Relaxed structures from a DFT study of the reaction P-O + NH3 → P-NH2 + H-O of one molecule with one P-O bond in borophosphosilicate glass with three B and two P to 14 Si (modelled as Si28B6P4O75)

They can include metastable forms, forms that only their symmetry keeps from distorting, and reference structures, such as a clean host or a free molecule. Many lattices were held, and may come from another functional. Learned potentials proposed many of the starting structures, and made any amorphous part.

A cell of the film with the gas or its products, at a minimum along the reaction's path (6 B, 3 H, 1 N, 75 O, 4 P and 28 Si atoms), relaxed in r2SCAN+rVV10:
117
Lattice="11.5217 0.0742 -0.0318 0.0749 11.6752 -0.374 -0.0308 -0.3733 11.58" pbc="T T T"
O 2.022 3.334 0.206
Si 8.537 8.063 0.184
O 3.774 10.397 0.305
O 6.335 10.996 0.276
Si 7.178 0.638 0.382
Si 3.609 3.647 0.36
O 1.928 6.593 0.428
O 4.248 7.672 0.442
Si 0.309 0.731 0.502
O 9.219 9.494 0.463
O 3.961 5.207 0.561
O 11.175 11.266 0.857
O 8.636 0.396 1.022
P 3.419 6.614 1.004
O 6.489 1.898 1.145
O 9.577 5.071 1.055
Si 5.05 10.715 1.229
Si 9.633 10.865 1.186
B 1.195 3.175 1.294
O 0.42 2.055 1.42
O 8.273 7.323 1.604
O 4.087 2.882 1.695
Si 5.267 1.937 2.209
Si 8.831 5.913 2.217
O 1.197 4.123 2.268
O 4.692 0.44 2.406
O 5.432 9.625 2.368
O 3.198 6.595 2.526
O 7.546 5.101 2.771
O 9.474 10.728 2.786
O 5.311 5.63 3.316
O 9.971 6.234 3.317
O 5.751 2.519 3.648
B 6.625 5.748 3.577
B 5.293 9.663 3.728
Si 1.54 4.024 3.849
Si 3.856 5.992 4.023
Si 10.291 11.043 4.138
O 11.373 0.445 4.188
O 1.542 2.446 4.219
O 2.99 4.606 4.18
O 4.283 10.402 4.28
O 7.157 6.556 4.549
O 6.128 8.979 4.548
O 0.407 4.844 4.665
Si 10.567 5.774 4.736
O 10.928 9.664 4.721
O 2.879 7.251 4.835
Si 0.983 1.185 5.032
P 5.785 2.103 5.148
O 6.918 1.006 5.189
Si 7.12 7.962 5.297
O 8.619 8.572 5.29
O 2.154 0.133 5.378
O 4.469 1.29 5.368
O 9.446 4.889 5.472
Si 3.714 -0.125 5.647
O 4.582 6.087 5.647
O 10.886 7.142 5.574
O 9.227 -0.074 5.66
Si 10.173 8.594 5.68
O 5.981 3.203 6.076
Si 8.193 1.012 6.242
O 8.86 2.463 6.238
H 2.017 9.081 6.211
P 3.472 7.028 6.288
O 0.319 1.724 6.398
H 1.13 7.77 6.702
Si 9.263 3.934 6.756
N 2.025 8.256 6.815
O 3.97 11.076 6.805
O 6.758 7.821 6.875
O 4.38 8.032 7.1
O 10.414 9.058 7.213
O 2.78 6.013 7.286
O 1.841 3.587 7.486
O 10.726 3.907 7.492
O 7.613 0.493 7.638
Si 0.443 2.816 7.566
O 8.173 4.608 7.717
B 5.656 7.83 7.658
H 2.151 8.553 7.784
Si 2.821 4.66 8.189
O 11.019 11.438 8.191
O 4.266 4.001 8.373
O 6.036 10.638 8.423
Si 10.259 10.001 8.494
Si 4.562 -0.224 8.606
O 4.851 1.369 8.566
Si 7.49 11.354 8.636
O 8.708 10.282 8.844
O 9.442 1.766 8.937
O 0.442 1.928 8.963
O 5.711 7.714 8.999
Si 5.042 2.842 9.206
Si 7.635 4.462 9.229
P 10.707 1.144 9.294
O 6.591 3.24 9.346
O 3.623 11.016 9.404
O 2.242 5.076 9.637
O 6.888 5.81 9.7
O 11.088 9.341 9.708
B 6.606 7.131 9.863
O 0.674 7.194 9.866
B 0.719 8.549 9.951
O 1.926 9.156 10.15
O 8.935 4.252 10.168
O 7.271 0.536 10.378
Si 1.196 5.843 10.589
O 4.361 2.719 10.668
Si 2.796 10.428 10.656
O 10.833 0.833 10.797
O 11.44 4.952 10.792
O 7.184 7.883 10.848
O 9.542 6.736 10.946
Si 9.866 5.147 11.115
O 1.716 -0.089 11.543

A cell of the film with the gas or its products, at a minimum along the reaction's path (6 B, 3 H, 1 N, 75 O, 4 P and 28 Si atoms), relaxed in r2SCAN+rVV10:
117
Lattice="11.5217 0.0742 -0.0318 0.0749 11.6752 -0.374 -0.0308 -0.3733 11.58" pbc="T T T"
O 1.839 0.296 0.001
O 2.009 3.321 0.204
O 4.25 7.646 0.25
Si 8.539 8.119 0.181
O 1.884 6.622 0.3
O 3.862 10.397 0.319
O 6.414 11.029 0.322
Si 0.355 0.69 0.441
Si 7.216 0.689 0.383
Si 3.59 3.619 0.363
O 9.2 9.56 0.403
O 3.898 5.199 0.562
P 3.362 6.645 0.811
O 11.207 11.253 0.82
O 8.697 0.475 0.983
O 9.531 5.127 1.042
Si 9.658 10.906 1.139
O 6.514 1.938 1.164
B 1.122 3.161 1.241
Si 5.111 10.744 1.245
O 0.362 2.041 1.339
O 8.316 7.414 1.63
O 4.102 2.914 1.718
Si 5.29 1.962 2.229
O 1.055 4.117 2.216
Si 8.844 5.992 2.221
O 4.727 0.463 2.42
O 3.158 6.731 2.381
O 5.458 9.649 2.393
O 9.48 10.75 2.739
O 7.546 5.232 2.833
O 5.272 5.497 3.345
O 9.998 6.252 3.316
B 6.571 5.85 3.57
O 5.747 2.526 3.69
Si 3.766 5.922 3.663
B 5.283 9.772 3.744
Si 1.431 3.984 3.781
O 2.892 4.629 4.014
O 11.395 0.446 4.118
Si 10.31 11.05 4.085
O 1.562 2.422 4.155
O 4.139 10.349 4.23
O 6.889 6.835 4.443
O 6.23 9.351 4.623
O 0.344 4.778 4.668
O 10.981 9.68 4.654
Si 10.545 5.785 4.751
Si 0.96 1.193 5.002
O 3.62 6.919 4.975
O 6.94 0.939 5.147
O 8.696 8.555 5.115
P 5.785 2.01 5.165
Si 7.143 8.187 5.249
O 4.473 1.184 5.323
Si 3.736 11.489 5.285
O 2.108 0.168 5.472
O 9.371 4.955 5.474
O 9.268 -0.055 5.621
O 10.936 7.151 5.552
Si 10.221 8.609 5.606
Si 8.207 1.001 6.215
O 8.824 2.482 6.212
O 5.967 3.035 6.175
O 0.222 1.808 6.293
O 5.331 5.669 6.42
P 4.167 6.537 6.405
Si 9.19 3.962 6.742
O 6.847 8.091 6.848
O 3.979 11.008 6.804
O 4.448 7.94 7.062
O 10.319 9.105 7.128
O 2.929 5.973 7.197
H 1.075 8.11 7.316
O 1.765 3.65 7.365
Si 0.376 2.864 7.489
O 10.657 3.949 7.471
O 7.651 0.485 7.624
B 5.762 7.958 7.649
H 1.544 9.678 7.593
O 8.103 4.622 7.709
H 2.543 8.441 7.999
N 1.558 8.727 7.973
Si 2.783 4.623 8.147
Si 4.628 11.392 8.243
O 10.864 -0.178 8.402
O 4.171 3.882 8.37
Si 10.252 10.032 8.435
O 6.054 10.63 8.417
O 4.823 1.31 8.596
Si 7.499 11.367 8.635
O 0.43 1.948 8.864
O 8.716 10.307 8.871
O 9.433 1.826 8.992
O 5.805 7.832 8.979
P 10.704 1.156 9.226
Si 5.009 2.79 9.21
Si 7.562 4.492 9.22
O 6.537 3.254 9.343
O 3.606 10.906 9.385
B 0.905 8.588 9.521
O 2.187 5.051 9.572
O 11.191 9.415 9.56
O 6.81 5.839 9.695
O 0.667 7.186 9.656
B 6.602 7.172 9.878
O 8.859 4.299 10.166
O 7.246 0.565 10.37
Si 1.114 5.893 10.449
O 1.933 9.08 10.376
O 10.93 0.746 10.689
O 4.36 2.687 10.692
O 11.385 4.986 10.742
Si 2.816 10.36 10.703
O 9.511 6.778 10.927
O 7.146 7.883 10.906
Si 9.817 5.188 11.09

A cell of the film with the gas or its products, at a minimum along the reaction's path (6 B, 3 H, 1 N, 75 O, 4 P and 28 Si atoms), relaxed in r2SCAN+rVV10:
117
Lattice="11.5217 0.0742 -0.0318 0.0749 11.6752 -0.374 -0.0308 -0.3733 11.58" pbc="T T T"
O 4.02 4.989 0.064
Si 8.358 8.044 0.308
O 3.876 10.229 0.292
O 6.396 11.011 0.284
Si 0.434 0.527 0.441
Si 7.238 0.647 0.368
O 1.997 3.254 0.448
Si 3.592 3.466 0.388
O 2.05 6.432 0.484
P 3.652 6.449 0.536
O 9.092 9.447 0.593
O 11.201 11.045 0.655
O 8.723 0.392 0.939
Si 9.663 10.837 1.148
O 6.571 1.903 1.162
O 9.188 5.016 1.243
Si 5.096 10.727 1.213
B 1.044 2.971 1.397
O 0.565 1.701 1.527
O 8 7.338 1.728
O 4.217 3.029 1.8
O 4.03 6.522 1.996
Si 5.333 1.956 2.212
O 4.65 0.49 2.277
O 0.578 3.917 2.253
Si 8.52 5.938 2.386
O 5.484 9.694 2.402
O 9.614 10.895 2.757
O 7.238 5.182 3.033
O 2.537 5.089 3.428
O 9.716 6.261 3.423
O 5.826 2.443 3.672
Si 1.27 4.169 3.696
Si 3.643 6.262 3.668
B 5.265 9.818 3.75
O 3.276 7.863 3.794
B 6.426 5.878 3.906
O 5.113 5.653 4.018
Si 10.45 11.211 4.097
O 0.034 0.515 4.179
O 1.686 2.685 4.249
O 4.202 10.571 4.179
O 7.055 6.851 4.641
H 2.822 8.192 4.581
O 0.19 4.861 4.683
O 6.149 9.33 4.668
O 11.047 9.806 4.667
Si 10.403 5.868 4.816
Si 1.074 1.411 5.037
P 5.879 2.146 5.193
O 8.688 8.811 5.204
O 7.027 1.075 5.263
Si 7.167 8.281 5.331
O 4.59 1.333 5.508
O 10.886 7.275 5.49
O 9.408 0.114 5.628
O 2.22 0.403 5.559
O 3.218 6.063 5.565
Si 10.243 8.759 5.607
Si 3.752 -0.049 5.697
O 9.309 5.116 5.725
O 6.051 3.317 6.039
Si 8.315 1.089 6.287
O 0.247 1.991 6.298
O 8.868 2.587 6.347
H 1.216 7.813 6.484
N 2.174 8.123 6.641
P 3.304 6.955 6.75
O 4.084 10.949 6.77
Si 9.178 4.053 6.935
O 4.614 7.752 6.885
O 6.924 8.118 6.938
O 10.489 9.171 7.145
H 2.268 8.953 7.22
O 1.776 3.836 7.394
Si 0.407 2.994 7.537
O 7.763 0.453 7.647
O 10.659 4.041 7.641
B 5.811 7.807 7.64
O 8.033 4.587 7.924
O 3.142 6.089 8.02
Si 4.748 11.271 8.214
O 11.177 11.459 8.224
O 6.187 10.536 8.396
Si 2.745 4.562 8.464
Si 10.392 10.023 8.489
O 4.925 1.194 8.591
O 4.078 3.716 8.644
Si 7.603 11.321 8.641
O 0.535 2.004 8.868
O 5.755 7.592 8.948
O 8.859 10.31 8.912
O 9.552 1.758 8.98
P 10.852 1.18 9.287
O 3.739 10.719 9.341
Si 4.972 2.592 9.388
Si 7.503 4.394 9.438
O 6.468 3.156 9.553
O 11.212 9.257 9.635
O 1.884 4.741 9.8
O 6.744 5.716 9.964
B 6.478 7.056 9.987
B 0.767 8.387 9.98
O 0.572 7.043 10.059
O 2.011 8.91 10.174
O 8.838 4.173 10.327
O 7.291 0.527 10.357
Si 2.901 10.187 10.613
O 11.058 0.922 10.79
O 4.248 2.224 10.798
Si 1.048 5.688 10.8
O 7.042 7.883 10.925
O 9.363 6.671 11.131
O 11.27 4.916 11.21
O 4.237 7.039 11.206
O 1.818 -0.304 11.439
Si 9.666 5.087 11.355

A cell of the film after the reaction (6 B, 3 H, 1 N, 75 O, 4 P and 28 Si atoms), relaxed in r2SCAN+rVV10:
117
Lattice="11.5217 0.0742 -0.0318 0.0749 11.6752 -0.374 -0.0308 -0.3733 11.58" pbc="T T T"
O 1.835 0.195 -0.011
O 3.989 5.149 0.008
Si 3.593 3.588 0.322
O 1.944 6.555 0.258
Si 8.496 8.095 0.326
O 3.879 10.314 0.31
Si 7.23 0.691 0.427
O 1.995 3.382 0.419
O 6.413 11.045 0.368
O 9.218 9.51 0.547
Si 0.437 0.694 0.583
O 4.228 7.57 0.738
P 3.403 6.367 0.824
O 11.227 11.22 0.845
O 8.724 0.445 0.975
O 6.568 1.949 1.213
O 9.546 5.126 1.245
Si 9.674 10.903 1.196
Si 5.088 10.775 1.265
B 1.195 3.134 1.513
O 0.599 1.908 1.636
O 4.225 3.084 1.714
O 8.229 7.378 1.757
Si 5.302 2.011 2.224
O 3.156 5.785 2.21
O 4.624 0.544 2.311
Si 8.779 5.976 2.384
O 1.007 4.087 2.461
O 5.465 9.734 2.451
H 3.714 7.982 2.656
O 9.494 10.844 2.796
O 7.526 5.139 2.957
O 5.266 5.392 3.5
O 9.886 6.32 3.501
O 3.704 7.729 3.599
O 5.767 2.477 3.704
B 6.543 5.747 3.713
Si 3.806 6.066 3.809
B 5.227 9.763 3.804
Si 1.392 4.114 4.034
O 11.453 0.447 4.225
O 4.153 10.503 4.239
Si 10.308 11.104 4.159
O 1.594 2.544 4.422
O 2.688 4.985 4.407
O 6.943 6.729 4.58
O 6.101 9.237 4.709
O 10.844 9.676 4.728
O 0.158 4.769 4.859
Si 10.406 5.822 4.933
Si 0.962 1.249 5.143
P 5.751 2.136 5.221
H 2.238 8.447 5.223
O 6.879 1.045 5.344
O 4.437 1.33 5.447
Si 7.007 8.098 5.391
O 8.546 8.601 5.441
O 4.265 6.464 5.525
O 2.121 0.241 5.622
Si 3.684 -0.094 5.727
O 9.254 0.043 5.655
O 9.224 5.045 5.694
O 10.819 7.196 5.719
Si 10.116 8.667 5.773
O 5.909 3.293 6.09
H 1.196 7.44 6.108
N 2.1 7.912 6.079
Si 8.202 1.051 6.326
O 0.119 1.782 6.416
O 8.777 2.541 6.375
P 3.393 7.092 6.576
O 4.085 10.985 6.808
Si 9.134 4.007 6.932
O 6.607 7.878 6.957
O 1.748 3.628 7.313
O 10.392 9.213 7.259
O 4.257 8.072 7.395
O 2.866 6.018 7.545
Si 0.339 2.884 7.561
O 10.634 3.992 7.595
O 7.74 0.455 7.732
B 5.588 7.907 7.839
O 8.052 4.602 7.948
Si 2.719 4.542 8.219
Si 4.702 11.346 8.251
O 4.122 3.825 8.451
O 6.12 10.57 8.467
O 4.928 1.264 8.55
Si 10.316 10.069 8.599
O 10.972 -0.149 8.723
Si 7.541 11.338 8.724
O 0.461 2.03 8.972
O 8.774 10.312 9.033
O 9.472 1.849 9.135
O 5.713 7.785 9.167
Si 4.948 2.699 9.28
P 10.764 1.244 9.425
Si 7.489 4.46 9.448
O 3.677 10.902 9.408
O 6.431 3.249 9.542
O 1.968 4.825 9.6
O 11.189 9.354 9.741
O 0.631 7.135 9.785
O 6.756 5.822 9.9
B 0.778 8.487 9.942
B 6.55 7.159 10.047
O 1.996 9.017 10.25
O 7.232 0.574 10.417
O 8.756 4.232 10.42
Si 1.056 5.764 10.524
O 4.179 2.39 10.677
Si 2.864 10.319 10.675
O 11.013 1.006 10.925
O 11.298 4.94 10.877
O 7.118 7.906 11.034
O 9.452 6.736 11.07
Si 9.751 5.149 11.277

A cell of the film after the gas was taken out (6 B, 75 O, 4 P and 28 Si atoms), relaxed in r2SCAN+rVV10:
113
Lattice="11.5217 0.0742 -0.0318 0.0749 11.6752 -0.374 -0.0308 -0.3733 11.58" pbc="T T T"
O 1.995 3.32 0.213
Si 8.504 8.075 0.24
O 6.316 11.031 0.243
O 4.185 7.661 0.286
O 3.762 10.394 0.307
Si 7.173 0.669 0.376
Si 3.58 3.614 0.374
O 1.853 6.582 0.367
Si 0.29 0.71 0.459
O 3.898 5.198 0.548
O 9.185 9.51 0.468
O 11.151 11.257 0.825
P 3.346 6.625 0.855
O 8.616 0.415 1.047
O 6.475 1.924 1.148
O 9.486 5.069 1.082
Si 5.043 10.736 1.205
Si 9.615 10.875 1.193
B 1.136 3.154 1.275
O 0.377 2.031 1.389
O 4.08 2.922 1.738
O 8.277 7.361 1.681
Si 5.262 1.949 2.224
O 1.1 4.106 2.251
Si 8.83 5.946 2.274
O 5.435 9.644 2.34
O 4.675 0.454 2.39
O 3.164 6.683 2.421
O 9.485 10.716 2.793
O 7.554 5.184 2.919
O 10.017 6.225 3.326
O 5.289 5.503 3.417
O 5.747 2.502 3.674
B 6.592 5.831 3.654
Si 3.778 5.913 3.729
B 5.326 9.757 3.703
Si 1.453 3.966 3.824
O 11.38 0.446 4.15
O 2.906 4.617 4.081
Si 10.318 11.031 4.137
O 1.573 2.401 4.185
O 4.196 10.316 4.236
O 6.942 6.817 4.513
O 6.326 9.341 4.523
O 0.344 4.744 4.693
O 11.013 9.68 4.712
Si 10.559 5.769 4.771
Si 0.978 1.163 5.024
O 3.622 6.941 5.007
O 6.945 0.936 5.139
P 5.779 1.999 5.154
O 8.75 8.556 5.205
O 4.474 1.166 5.303
Si 7.186 8.204 5.268
Si 3.755 11.457 5.272
O 2.129 0.119 5.427
O 9.374 4.952 5.49
O 10.965 7.125 5.564
O 9.267 -0.075 5.668
Si 10.289 8.589 5.671
Si 8.2 0.999 6.219
O 8.827 2.475 6.194
O 5.949 3.036 6.155
O 0.274 1.761 6.344
O 5.315 5.706 6.477
P 4.152 6.583 6.453
Si 9.197 3.946 6.746
O 4.011 11.013 6.794
O 6.832 8.17 6.854
O 4.444 7.981 7.092
O 2.91 6.002 7.216
O 10.426 9.065 7.205
O 1.768 3.654 7.395
Si 0.391 2.849 7.514
O 10.665 3.926 7.468
O 7.61 0.503 7.621
O 8.111 4.594 7.721
B 5.755 8.001 7.661
Si 2.759 4.666 8.161
Si 4.621 11.41 8.234
O 4.141 3.928 8.438
O 10.916 -0.191 8.499
Si 10.266 10.035 8.459
O 6.043 10.652 8.45
O 4.799 1.334 8.585
Si 7.496 11.376 8.63
O 8.716 10.308 8.83
O 9.427 1.811 8.924
O 0.424 1.966 8.915
O 5.836 7.862 8.992
Si 4.983 2.801 9.224
Si 7.55 4.483 9.223
P 10.693 1.173 9.252
O 6.513 3.258 9.353
O 3.599 10.953 9.39
O 2.115 5.119 9.564
O 6.817 5.844 9.685
O 11.106 9.432 9.691
O 0.537 7.217 9.863
B 6.604 7.175 9.885
B 0.686 8.568 9.943
O 8.833 4.267 10.189
O 1.904 9.093 10.24
O 7.291 0.568 10.374
Si 1.069 5.857 10.53
O 10.833 0.837 10.749
O 4.348 2.663 10.712
Si 2.774 10.39 10.652
O 11.349 4.941 10.798
O 9.483 6.736 10.988
O 7.124 7.855 10.952
Si 9.774 5.142 11.137
O 1.705 -0.102 11.52

A cell of the film with the gas or its products, at a minimum along the reaction's path (6 B, 3 H, 1 N, 75 O, 4 P and 28 Si atoms), relaxed in r2SCAN+rVV10:
117
Lattice="11.5217 0.0742 -0.0318 0.0749 11.6752 -0.374 -0.0308 -0.3733 11.58" pbc="T T T"
O 6.281 11.06 0.143
O 2.067 3.381 0.179
Si 8.556 8.065 0.213
O 3.71 10.478 0.226
Si 7.184 0.667 0.309
Si 3.651 3.692 0.333
O 4.213 7.755 0.332
Si 0.268 0.791 0.443
O 1.92 6.614 0.406
O 3.989 5.269 0.52
O 9.242 9.499 0.479
O 11.153 11.332 0.822
P 3.421 6.676 0.885
O 8.59 0.391 1.044
O 6.493 1.946 1.042
O 9.602 5.07 1.081
Si 5.011 10.783 1.111
Si 9.63 10.884 1.183
B 1.222 3.216 1.251
O 0.427 2.114 1.363
O 4.134 2.987 1.697
O 8.32 7.335 1.651
Si 5.305 1.982 2.138
O 1.237 4.157 2.241
O 5.373 9.678 2.228
O 4.681 0.504 2.314
Si 8.908 5.942 2.253
O 3.276 6.675 2.456
O 9.52 10.741 2.786
O 7.665 5.142 2.911
O 10.085 6.268 3.312
O 5.408 5.468 3.433
O 5.861 2.523 3.561
B 5.435 9.717 3.594
B 6.72 5.745 3.704
Si 1.56 4.021 3.819
Si 3.918 5.92 3.77
O 3.016 4.644 4.137
Si 10.346 11.069 4.126
O 11.399 0.498 4.159
O 1.603 2.456 4.18
O 6.441 9.085 4.226
O 4.463 10.38 4.299
O 0.468 4.847 4.666
Si 10.641 5.804 4.743
O 7.085 6.618 4.668
O 11.045 9.713 4.702
Si 1.069 1.167 4.978
O 3.818 6.997 4.989
P 5.849 2.133 5.068
O 2.251 0.092 5.168
O 6.978 1.04 5.151
O 8.778 8.533 5.186
O 4.526 1.324 5.251
Si 7.214 8.113 5.255
O 9.504 4.954 5.483
O 11.037 7.176 5.541
Si 3.801 -0.105 5.557
H 2.308 8.893 5.643
O 9.282 -0.066 5.657
Si 10.296 8.624 5.651
O 6.003 3.263 5.97
H 1.342 7.591 6.036
Si 8.247 1.037 6.211
O 8.919 2.491 6.161
N 2.148 8.154 6.33
O 0.499 1.669 6.399
P 3.812 7.099 6.583
Si 9.337 3.94 6.734
O 3.957 11.208 6.74
O 6.774 8.262 6.775
O 5.191 6.422 6.981
O 2.825 6.012 7.198
O 4.328 8.424 7.229
H 1.933 8.608 7.219
O 10.495 9.09 7.183
O 10.826 3.884 7.406
Si 0.541 2.797 7.541
O 1.92 3.603 7.485
O 7.638 0.534 7.597
B 5.699 7.737 7.555
O 8.267 4.598 7.72
Si 2.875 4.702 8.18
O 4.307 4.046 8.402
O 6.018 10.716 8.405
O 4.86 1.424 8.541
Si 10.261 10.026 8.46
Si 4.551 -0.17 8.552
O 10.949 -0.206 8.566
Si 7.491 11.367 8.577
O 9.491 1.847 8.817
O 8.702 10.284 8.76
O 5.929 7.833 8.94
O 0.487 1.939 8.956
Si 5.09 2.875 9.195
Si 7.68 4.482 9.217
P 10.714 1.193 9.251
O 6.641 3.252 9.317
O 3.575 11.09 9.324
O 2.256 5.144 9.606
O 6.943 5.824 9.682
O 11.052 9.362 9.696
B 6.673 7.167 9.823
O 0.645 7.223 9.855
B 0.694 8.581 9.914
O 1.896 9.193 10.088
O 8.96 4.248 10.187
O 7.369 0.566 10.32
Si 1.178 5.873 10.55
Si 2.747 10.489 10.558
O 4.424 2.753 10.67
O 10.758 0.921 10.77
O 11.457 4.955 10.794
O 7.195 7.848 10.913
O 9.575 6.738 10.988
Si 9.88 5.148 11.135
O 1.65 -0.034 11.433

A cell of the film after the reaction (6 B, 3 H, 1 N, 75 O, 4 P and 28 Si atoms), relaxed in r2SCAN+rVV10:
117
Lattice="11.5217 0.0742 -0.0318 0.0749 11.6752 -0.374 -0.0308 -0.3733 11.58" pbc="T T T"
O 2.129 3.326 0.113
Si 8.523 8.115 0.148
O 1.93 6.609 0.219
Si 3.7 3.69 0.307
O 3.711 10.553 0.256
O 6.297 11.063 0.3
Si 0.208 0.733 0.415
Si 7.181 0.674 0.394
O 3.992 5.288 0.37
O 4.2 7.79 0.376
O 9.146 9.584 0.368
P 3.392 6.666 0.796
O 11.14 11.308 0.882
O 8.595 0.449 1.134
O 6.494 1.972 1.085
B 1.223 3.182 1.142
O 9.725 5.205 1.089
O 0.37 2.124 1.222
Si 4.968 10.844 1.205
Si 9.6 10.879 1.188
O 8.319 7.407 1.604
O 4.172 3.071 1.718
O 1.221 4.109 2.14
Si 5.316 2.044 2.184
Si 8.916 6.026 2.225
O 4.645 0.585 2.377
O 3.163 6.552 2.359
O 5.226 9.746 2.358
O 7.653 5.178 2.785
O 9.475 10.6 2.769
O 5.382 5.477 3.287
O 9.998 6.365 3.372
O 5.929 2.565 3.594
B 6.694 5.686 3.623
Si 3.863 5.796 3.637
Si 1.517 4 3.724
B 5.425 9.725 3.708
O 3.05 4.454 3.979
O 11.333 0.383 4.15
Si 10.258 10.976 4.122
O 1.336 2.48 4.204
O 6.282 8.83 4.244
O 0.567 5.03 4.504
O 4.756 10.577 4.554
Si 10.667 5.821 4.725
O 7.036 6.412 4.713
O 10.927 9.646 4.767
O 2.321 0.126 4.902
Si 1.015 1.077 4.918
O 3.704 6.8 4.933
P 5.817 2.286 5.126
O 8.671 8.411 5.202
O 4.443 1.557 5.28
Si 7.131 7.918 5.284
O 6.859 1.136 5.36
O 9.661 4.787 5.42
Si 3.793 0.08 5.55
O 9.127 -0.121 5.565
O 10.973 7.133 5.643
Si 10.181 8.551 5.705
O 5.983 3.479 5.941
O 8.99 2.407 6.221
Si 8.226 1.004 6.271
O 0.561 1.364 6.441
H 4.935 9.532 6.413
P 3.401 6.721 6.471
H 1.308 7.56 6.56
Si 9.507 3.847 6.729
O 2.737 5.338 6.717
O 6.69 8.011 6.803
N 2.251 7.772 6.885
H 2.537 8.744 6.942
O 3.694 -0.184 7.131
O 4.549 9.028 7.138
O 10.302 9.03 7.236
O 11.031 3.711 7.321
O 4.671 6.705 7.274
Si 0.618 2.494 7.58
B 5.484 8.009 7.591
O 7.791 0.477 7.708
O 2.09 3.097 7.67
O 8.5 4.598 7.711
Si 2.847 4.443 8.095
O 5.967 10.798 8.346
O 10.561 -0.168 8.471
Si 4.496 -0.074 8.541
O 4.94 1.489 8.535
O 4.344 4.089 8.476
Si 10.121 9.991 8.496
Si 7.454 11.325 8.651
O 8.564 10.144 8.905
O 0.414 1.721 9.014
O 9.435 2.059 8.996
O 5.754 8.034 8.987
Si 7.722 4.605 9.125
Si 5.17 2.918 9.217
P 10.541 1.168 9.299
O 6.702 3.36 9.25
O 2.142 5.194 9.33
O 6.936 5.992 9.296
O 3.573 11.186 9.357
O 0.608 7.291 9.744
B 6.601 7.27 9.695
O 11.128 9.495 9.652
B 0.733 8.642 9.842
O 1.955 9.186 10.095
O 8.837 4.427 10.278
O 7.331 0.525 10.391
Si 1.151 5.918 10.369
Si 2.753 10.512 10.565
O 4.548 2.727 10.705
O 11.433 5.003 10.655
O 10.616 0.722 10.773
O 7.154 7.792 10.857
O 9.624 6.854 10.964
Si 9.899 5.261 11.118
O 1.597 -0.06 11.416

A cell of the film after the gas was taken out (6 B, 75 O, 4 P and 28 Si atoms), relaxed in r2SCAN+rVV10:
113
Lattice="11.5217 0.0742 -0.0318 0.0749 11.6752 -0.374 -0.0308 -0.3733 11.58" pbc="T T T"
O 6.327 11.096 0.141
O 2.059 3.373 0.168
Si 8.541 8.101 0.209
O 3.769 10.47 0.219
Si 7.219 0.714 0.33
Si 3.641 3.675 0.34
Si 0.286 0.763 0.427
O 1.912 6.617 0.384
O 4.22 7.741 0.363
O 9.213 9.545 0.431
O 3.97 5.258 0.509
O 11.166 11.315 0.818
P 3.404 6.664 0.883
O 8.62 0.44 1.078
O 6.509 1.982 1.069
O 9.574 5.112 1.088
Si 5.06 10.796 1.105
B 1.203 3.201 1.233
Si 9.638 10.897 1.182
O 0.415 2.098 1.335
O 4.126 2.988 1.711
O 8.341 7.397 1.665
Si 5.308 1.994 2.154
O 1.206 4.138 2.226
O 5.459 9.699 2.22
O 4.702 0.509 2.308
Si 8.913 5.999 2.27
O 3.236 6.647 2.458
O 9.527 10.701 2.778
O 7.653 5.227 2.931
O 10.098 6.283 3.325
O 5.374 5.419 3.408
O 5.836 2.528 3.59
B 5.49 9.819 3.585
B 6.662 5.82 3.661
Si 3.878 5.856 3.739
Si 1.515 3.969 3.805
O 11.402 0.459 4.146
O 1.596 2.402 4.145
O 2.974 4.595 4.12
Si 10.338 11.044 4.127
O 4.441 10.413 4.227
O 6.561 9.351 4.267
O 6.912 6.796 4.561
O 0.415 4.762 4.665
O 11.038 9.707 4.726
Si 10.644 5.804 4.761
Si 1.05 1.14 4.982
O 3.838 6.873 5.038
P 5.8 2.136 5.098
O 6.936 1.054 5.194
Si 7.233 8.233 5.213
O 8.821 8.468 5.213
O 2.229 0.089 5.268
O 4.484 1.319 5.269
O 9.462 4.986 5.486
Si 3.791 -0.135 5.576
O 9.257 -0.048 5.624
O 11.083 7.146 5.561
Si 10.35 8.587 5.676
O 5.928 3.276 5.995
Si 8.232 1.042 6.217
O 8.88 2.509 6.176
O 0.422 1.702 6.357
P 4.104 6.797 6.571
Si 9.299 3.965 6.733
O 6.73 8.359 6.729
O 4.066 11.131 6.735
O 5.472 6.274 6.99
O 2.951 5.936 7.139
O 4.242 8.195 7.151
O 10.476 9.064 7.209
O 1.876 3.603 7.446
O 10.785 3.908 7.412
Si 0.489 2.807 7.515
B 5.776 7.756 7.548
O 7.66 0.52 7.614
O 8.232 4.623 7.725
Si 2.834 4.659 8.178
O 4.261 4.009 8.431
O 10.922 -0.184 8.504
O 4.857 1.405 8.544
Si 10.282 10.035 8.459
O 6.054 10.72 8.475
Si 4.58 -0.196 8.565
Si 7.526 11.384 8.614
O 9.484 1.872 8.846
O 8.727 10.293 8.805
O 0.477 1.945 8.927
O 5.948 7.863 8.915
P 10.709 1.193 9.233
Si 5.076 2.849 9.21
Si 7.651 4.496 9.222
O 6.617 3.264 9.319
O 3.582 11.062 9.315
O 2.199 5.17 9.563
O 6.902 5.839 9.686
O 11.115 9.435 9.697
B 6.662 7.181 9.832
O 0.602 7.243 9.861
B 0.72 8.599 9.917
O 8.925 4.271 10.199
O 1.936 9.15 10.157
O 7.409 0.612 10.341
Si 1.142 5.894 10.537
Si 2.777 10.466 10.569
O 10.788 0.877 10.741
O 4.426 2.722 10.69
O 11.426 4.974 10.797
O 7.161 7.859 10.925
O 9.54 6.762 10.974
Si 9.85 5.174 11.138
O 1.684 -0.053 11.448
